Relaxed surfaces of MgThSe3 (Cmcm)

Miller indices refer to the conventional cell with roughly a = 4.0 Å, b = 12.8 Å, c = 9.4 Å. A slab's termination, or an adsorbate's site, needn't be the most stable one. Unless it was free, the lattice is the bulk crystal's, which may come from another functional.

A (130) slab (8 Mg, 24 Se and 8 Th atoms), relaxed in r2SCAN:
40
Lattice="8.8682 0 0 0 9.3698 0 0 0 25.9588" pbc="T T F"
Se 8.592 2.342 7.513
Th 5.785 2.342 8.183
Se 3.322 0.545 8.366
Se 3.322 4.14 8.366
Mg 0.4 0.128 8.722
Mg 0.4 4.556 8.722
Se 6.634 5.187 8.761
Se 6.634 8.867 8.761
Se 1.35 7.027 9.133
Th 4.327 7.027 9.313
Th 2.853 2.342 10.739
Se 5.785 2.342 10.994
Se 0.485 0.57 11.354
Se 0.485 4.115 11.354
Mg 6.625 4.723 11.44
Mg 6.625 9.332 11.44
Se 3.858 5.264 11.682
Se 3.858 8.791 11.682
Th 1.47 7.027 12.135
Se 7.409 7.027 12.263
Se 3.056 2.342 13.695
Th 0.127 2.342 13.823
Se 6.607 0.579 14.277
Se 6.607 4.106 14.277
Mg 3.841 0.038 14.519
Mg 3.841 4.647 14.519
Se 1.113 5.255 14.605
Se 1.113 8.8 14.605
Se 4.68 7.027 14.965
Th 7.613 7.027 15.219
Th 6.138 2.342 16.646
Se 0.247 2.342 16.826
Se 3.831 0.503 17.198
Se 3.831 4.182 17.198
Mg 1.197 4.813 17.237
Mg 1.197 9.241 17.237
Se 7.143 5.23 17.593
Se 7.143 8.825 17.593
Th 4.681 7.027 17.775
Se 1.873 7.027 18.445

A (011) slab (6 Mg, 18 Se and 6 Th atoms), relaxed in r2SCAN:
30
Lattice="4.0531 0 0 0 15.9539 0 0 0 26.3042" pbc="T T F"
Se 0 14.091 7.663
Se 2.027 2.152 7.964
Se 2.027 5.927 8.645
Mg 2.027 15.472 8.6
Se 2.027 9.836 9.114
Th 0 3.666 9.357
Mg 0 7.628 9.35
Th 0 11.955 9.536
Se 2.027 13.667 10.725
Se 0 0.933 10.766
Se 2.027 3.8 11.621
Se 0 7.356 11.922
Se 0 11.025 12.47
Th 2.027 0.97 12.866
Mg 0 4.948 13.152
Mg 2.027 12.925 13.152
Th 2.027 8.925 13.438
Se 0 14.825 13.834
Se 0 2.54 14.382
Se 2.027 6.096 14.683
Se 0 8.963 15.539
Se 2.027 12.183 15.58
Th 0 13.895 16.768
Th 0 6.229 16.948
Mg 0 2.267 16.954
Se 2.027 0.06 17.19
Se 2.027 3.969 17.659
Mg 2.027 10.378 17.705
Se 2.027 7.744 18.34
Se 0 11.758 18.641

A (021) slab (12 Mg, 36 Se and 12 Th atoms), relaxed in r2SCAN:
60
Lattice="8.1062 0 0 2.0265 11.3788 0 0 0 31.5691" pbc="T T F"
Se 3.948 10.32 8.153
Se 8.216 10.287 8.171
Se 4.137 2.926 8.419
Se 8.14 3.455 8.449
Mg 2.046 8.83 8.977
Th 8.098 0.832 9.271
Th 4.064 0.306 9.5
Mg 2.203 3.822 9.903
Se 2.052 6.492 9.903
Mg 6.018 3.934 9.99
Se 6.067 6.57 9.981
Se 2.009 1.475 11.213
Se 6.107 1.486 11.231
Se 2.027 9.647 11.662
Th 8.074 7.331 11.888
Th 4.088 7.369 11.903
Se 6.091 9.71 11.881
Se 4.038 4.379 12.241
Se 8.109 4.383 12.307
Mg 4.067 11.225 13.205
Mg 8.099 11.22 13.207
Se 2.029 6.779 13.968
Se 6.076 6.761 13.998
Th 6.08 3.578 14.344
Se 4.052 1.342 14.391
Se 8.108 1.32 14.387
Th 2.02 3.578 14.351
Se 4.051 9.885 15.389
Se 8.112 9.88 15.399
Mg 4.037 7.33 15.787
Mg 8.122 7.323 15.782
Se 4.047 4.773 16.17
Se 8.109 4.768 16.18
Se 6.081 1.932 17.178
Se 2.024 1.955 17.182
Th 2.033 11.074 17.218
Th 6.079 11.075 17.225
Se 2.024 7.873 17.601
Se 6.083 7.892 17.571
Mg 4.06 3.433 18.362
Mg 8.092 3.428 18.364
Se 4.05 10.269 19.262
Se 8.122 10.274 19.328
Se 6.068 4.943 19.688
Th 4.085 7.322 19.681
Th 8.071 7.284 19.666
Se 2.026 5.006 19.907
Se 4.026 1.788 20.338
Se 8.124 1.799 20.356
Se 6.092 8.083 21.589
Mg 6.141 10.719 21.579
Se 2.001 8.16 21.667
Mg 9.956 10.831 21.666
Th 6.069 2.968 22.07
Th 2.034 2.442 22.298
Mg 2.007 5.822 22.592
Se 5.996 0.348 23.15
Se 4.019 11.197 23.12
Se 8.211 4.332 23.417
Se 3.943 4.366 23.398

A (001) slab (8 Mg, 24 Se and 8 Th atoms), relaxed in r2SCAN:
40
Lattice="6.7668 0 0 -2.4276 7.7341 0 0 0 34.3597" pbc="T T F"
Se 3.917 1.124 8.317
Mg 3.634 7.586 8.259
Se 2.78 5.235 8.357
Se -0.207 4.095 10.011
Se 0.946 0.391 10.051
Th 2.524 2.961 10.203
Th 1.069 6.66 10.318
Se 4.344 1.356 11.971
Se 3.163 5.257 11.991
Mg -1.158 3.841 12.418
Mg 6.717 0.034 12.458
Se 1.181 2.486 13.045
Se -0.12 6.344 13.115
Se 4.536 3.542 14.813
Th 1.896 4.837 14.846
Se 3.305 7.415 14.841
Th 3.104 0.98 14.853
Se 1.173 2.491 16.615
Se -0.035 6.362 16.635
Mg 5.545 3.873 17.17
Mg -2.42 7.728 17.19
Se 4.38 1.376 17.744
Se 3.16 5.239 17.725
Se 1.017 0.325 19.547
Th 2.449 2.887 19.507
Se -0.179 4.186 19.519
Th 1.229 6.764 19.513
Se 3.245 5.257 21.244
Se 4.372 1.381 21.315
Mg 6.711 0.026 21.942
Mg -1.164 3.833 21.902
Se 1.209 2.512 22.389
Se -0.038 6.344 22.368
Th 2.056 4.941 24.042
Th 3.029 0.907 24.156
Se 4.607 3.476 24.308
Se 3.332 7.507 24.349
Se 1.636 2.743 26.043
Se 0.346 6.366 26.002
Mg -0.509 4.016 26.101
